Relaxed structures: Zn0.5625Mg0.4375S0.6875Se0.3125/Ge0.875Sn0.125 on In0.5Al0.5P(110)

Each layer is strained to the substrate's lattice, and an alloy is one quasirandom cell.

Bulk Zn0.5625Mg0.4375S0.6875Se0.3125, strained in its (110) plane (7 Mg, 11 S, 5 Se and 9 Zn atoms), relaxed in r2SCAN+rVV10:
32
Lattice="8.0243 0 0 0 11.348 0 0 0 7.7852" pbc="T T T"
Zn 7.953 0.038 1.01
Zn 4.09 0.057 1.01
S 1.954 4.228 1.041
Se 6.057 4.224 1.028
Zn 0.044 5.628 1.011
S 6.014 10.012 0.996
Se 2.017 10.071 1.039
Mg 3.953 5.701 1.064
S 8.013 1.41 2.938
S 4.018 1.477 2.88
Zn 1.981 2.76 2.9
Se 0.001 7.184 2.895
S 4.016 7.265 2.942
Zn 5.988 8.6 2.904
Zn 6.038 2.727 2.954
Zn 2.041 8.569 2.958
S 2.029 4.143 4.815
S 6.002 4.144 4.81
Mg 8.02 5.524 4.828
Mg 4.025 5.61 4.761
S 1.941 10.015 4.791
Mg 4.013 11.321 4.827
Zn 8.007 11.322 4.83
S 6.077 9.95 4.852
S 0.002 1.293 6.796
S 4.01 1.347 6.848
Mg 2.001 2.746 6.849
Mg 6.024 2.698 6.77
Se 7.971 7.092 6.84
Se 4.078 7.169 6.782
Mg 1.988 8.602 6.757
Zn 6.049 8.642 6.835

Bulk Ge0.875Sn0.125, strained in its (110) plane (28 Ge and 4 Sn atoms), relaxed in r2SCAN+rVV10:
32
Lattice="8.0243 0 0 0 11.348 0 0 0 8.2249" pbc="T T T"
Ge 0.001 0.01 1.049
Ge 6.001 4.216 1.047
Ge 4.019 5.636 1.046
Ge 4.019 0.029 1.062
Ge 2.023 4.198 1.061
Ge 8.019 5.556 1.129
Ge 2.026 9.935 1.051
Ge 6.01 10.017 1.131
Ge 2.02 2.754 2.997
Ge 7.991 7.08 3.042
Ge 2.005 8.44 2.998
Ge 4.023 1.431 3.055
Ge 8.009 1.436 3.056
Ge 5.997 2.846 3.07
Ge 4.04 7.084 3.056
Ge 6.015 8.547 3.061
Ge 7.943 5.662 5.023
Ge 6.006 10.035 5.023
Ge 4.074 0.13 5.111
Ge 7.963 0.109 5.123
Sn 2.017 4.198 5.116
Ge 5.993 4.233 5.123
Ge 4.075 5.741 5.131
Sn 2.02 9.925 5.132
Ge 4.041 1.412 7.228
Ge 7.992 1.409 7.228
Ge 6.017 2.869 7.214
Sn 0.05 6.995 7.221
Ge 3.981 7.014 7.233
Sn 5.948 8.643 7.197
Ge 2.003 2.771 7.289
Ge 2.098 8.51 7.297

A superlattice of the two layers (56 Ge, 14 Mg, 22 S, 10 Se, 8 Sn and 18 Zn atoms), relaxed in r2SCAN:
128
Lattice="8.0243 0 0 0 11.348 0 0 0 32.0202" pbc="T T T"
Zn 4.096 0.029 0.953
Zn 0.09 5.393 1.037
Se 2.034 9.918 1.016
Zn 7.941 11.341 0.974
S 1.972 3.946 1.101
Se 6.046 4.042 1.056
Mg 3.914 5.509 1.07
S 5.997 9.965 1.205
Se 0.005 6.976 2.945
Zn 2.041 8.364 2.943
S 8.023 1.209 3.018
S 4.005 1.268 2.963
Zn 1.988 2.508 2.986
Zn 6.028 2.475 2.97
S 4.011 7.052 2.975
Zn 5.984 8.38 2.98
S 2.025 3.97 4.833
S 5.998 3.953 4.79
Mg 4.027 5.416 4.805
S 1.946 9.809 4.783
Mg 8.011 5.324 4.867
S 6.078 9.743 4.907
Mg 4.021 11.102 4.874
Zn 8.008 11.11 4.877
Mg 1.973 8.388 6.743
S 8.019 1.101 6.824
Mg 1.988 2.545 6.835
Mg 6.026 2.514 6.76
Se 4.066 6.966 6.82
S 4.009 1.164 6.862
Se 7.964 6.885 6.874
Zn 6.043 8.428 6.858
S 1.948 4.031 8.793
Se 6.044 4.031 8.807
Zn 0.037 5.425 8.83
S 6.009 9.812 8.779
Se 2.014 9.861 8.804
Zn 4.085 11.205 8.795
Zn 7.95 11.18 8.813
Mg 3.937 5.501 8.883
Zn 1.984 2.557 10.63
S 8.014 1.217 10.726
S 4.014 1.273 10.669
Zn 6.033 2.523 10.72
Se 8.021 6.979 10.718
Zn 2.042 8.366 10.725
Zn 5.982 8.396 10.669
S 4.014 7.051 10.779
S 2.033 3.961 12.5
S 1.952 9.83 12.543
S 5.996 3.931 12.578
Mg 8.01 5.287 12.624
Mg 4.033 5.391 12.6
S 6.067 9.775 12.569
Mg 4.019 11.135 12.622
Zn 8.007 11.113 12.604
Mg 1.995 2.637 14.548
Mg 1.982 8.444 14.524
S 0.007 1.16 14.573
Mg 6.028 2.603 14.618
Se 7.945 6.947 14.59
Se 4.085 6.989 14.62
Zn 6.041 8.548 14.602
S 4.001 1.211 14.653
Ge 1.997 4.39 16.484
Ge 2.001 10.019 16.547
Ge 6.025 9.996 16.51
Ge 6.028 4.324 16.569
Ge 4.027 0.028 16.737
Ge 8.01 0.051 16.726
Ge 4.04 5.724 16.784
Ge 7.996 5.745 16.769
Ge 2.017 2.993 18.482
Ge 4.043 1.662 18.576
Ge 7.994 1.675 18.603
Ge 7.99 7.342 18.616
Ge 2.01 8.68 18.589
Ge 6.011 8.792 18.63
Ge 6.004 3.107 18.668
Ge 4.044 7.325 18.659
Ge 7.958 5.854 20.552
Ge 6 10.284 20.585
Ge 7.974 0.333 20.67
Ge 4.063 0.373 20.654
Sn 2.027 4.372 20.661
Ge 5.992 4.453 20.723
Ge 4.067 5.949 20.704
Sn 2.028 10.147 20.719
Sn 0.061 7.204 22.746
Ge 4.044 1.642 22.778
Ge 7.996 1.633 22.778
Ge 6.023 3.09 22.794
Ge 3.982 7.239 22.789
Sn 5.958 8.863 22.753
Ge 2.005 2.995 22.869
Ge 2.1 8.73 22.876
Ge 0.004 0.233 24.818
Ge 4.023 0.247 24.824
Ge 6.003 4.436 24.841
Ge 4.024 5.858 24.814
Ge 2.027 10.16 24.844
Ge 2.025 4.424 24.87
Ge 8.018 5.779 24.892
Ge 6.016 10.232 24.929
Ge 4.027 1.642 26.82
Ge 8.016 1.665 26.817
Ge 2.029 2.987 26.827
Ge 4.044 7.297 26.813
Ge 7.997 7.302 26.8
Ge 2.012 8.655 26.778
Ge 5.998 3.063 26.856
Ge 6.017 8.76 26.869
Ge 7.938 5.927 28.801
Ge 4.074 0.332 28.863
Ge 7.965 0.331 28.866
Ge 5.998 4.482 28.885
Ge 4.089 6.003 28.901
Sn 2.01 10.144 28.906
Ge 6.018 10.245 28.854
Sn 2.018 4.454 28.96
Ge 6.023 2.927 30.843
Ge 4.066 1.471 31.034
Ge 7.967 1.452 31.047
Ge 1.996 2.803 31.013
Ge 2.091 8.572 30.958
Sn 5.973 8.731 30.991
Sn 0.06 7.027 31.131
Ge 3.989 7.108 31.078
